Relaxed structures from a DFT study of gaseous BH2; name: boron dihydride

They can include metastable forms and fragments. An ion may have rearranged or come apart. Learned potentials proposed many of the starting structures.

The neutral form of BH2 (1 B and 2 H atoms, doublet), relaxed in ωB97X-D3(BJ):
3
pbc="F F F"
B 0.149 0.248 0.177
H -1.016 0.105 0.383
H 0.868 -0.353 -0.56

The cation of BH2 (1 B and 2 H atoms, charge +1, singlet), relaxed in ωB97X-D3(BJ):
3
pbc="F F F"
B 0 0 0
H -1.041 0.254 0.491
H 1.041 -0.254 -0.492

The anion of BH2 (1 B and 2 H atoms, charge -1, triplet), relaxed in ωB97X-D3(BJ):
3
pbc="F F F"
B 0.15 0.252 0.179
H -1.026 0.093 0.397
H 0.877 -0.345 -0.577
